Computed properties of Li4CuNI2 (Immm)

This crystal was modelled from Li4CuNCl2 (Immm; itself a constructed crystal) by replacing Cl by I.

How was it computed?
Structure relaxed by r2SCAN in the program VASP. Also run on that structure: G0W0@r2SCAN (VASP).

Computing times, on virtual CPUs of a shared Intel Xeon server
Method | k-points | One run
r2SCAN (VASP) | 7×7×7 | not given
MS2 (GPAW) | 7×7×7 | 7.5 min on 6 CPUs
MGGAC (VASP) | 7×7×7 | not given
HSE06 (Quantum ESPRESSO) | 4×4×4 | not given
DD-r2SCANH (VASP) | 4×4×4 | not given
G0W0@r2SCAN (VASP) | 4×4×4 | not given
One run is the wall time to compute the 8-atom cell from scratch, at fixed geometry with those k-points, plus any analysis of its bands, orbitals and charges, which differs between methods. One run of DD-r2SCANH (VASP) leaves out the run for its permittivity.

The G0W0@r2SCAN gap is rough, as its basis and k-mesh aren't fully converged. Spin-orbit coupling is left out of the properties listed below, though the crystal holds I. The formation energy's elemental references include the I2 molecule. For the thermal conductivity, force constants were fitted to randomly displaced supercells, with k-meshes of their own, for the phonons' Boltzmann equation with three-phonon, four-phonon and isotope scattering. The crystal is perfect, ordered and at its 0 K volume, and conduction and scattering by electrons are left out. With r2SCAN or PBEsol, half of about 90 measured crystals came within a fifth and nine in ten within a factor of 2, not counting the softest and most anharmonic, for which no value is given. Heat that tunnels between modes is added, by Wigner's formula. Where no program gave Born charges under r2SCAN, PBEsol's were used, which in eleven tests changed a value by up to 4%. A learned potential lacks long-range dipole forces, and is typically 10 to 25% from DFT.

Where are the atoms?
The crystal is orthorhombic (Immm). Its primitive cell in extended XYZ format, in Å:
8
Lattice="-3.7957 0 0 0 6.7327 0 1.8979 -3.3663 -6.2037" pbc="T T T"
Li -1.898 5.377 -1.434
Li 0 -2.011 -4.77
Li -1.898 1.355 -1.434
Li 0 2.011 -4.77
N -1.898 0 0
I 0 3.366 -2.156
I -1.898 0 -4.047
Cu 0 0 0

What is known of its stability?
At 0 K, PBEsol in the program Quantum ESPRESSO finds no imaginary vibration at the zone centre.

What does the calculation predict?
Property | r2SCAN | G0W0@r2SCAN
Band gap (eV) | 1.51 | 1.97
Formation energy (eV/atom) | −0.925 | n/a
Volume per atom (Å³) | 19.82 | n/a
Mean lattice thermal conductivity at 300 K (W/(m K)) | 3.41 | n/a

In r2SCAN the gap is nearly direct; the valence edge is mainly Cu d and N p. The hybrid DD-r2SCANH in the program VASP disagrees on the band gap, giving 2.94 eV.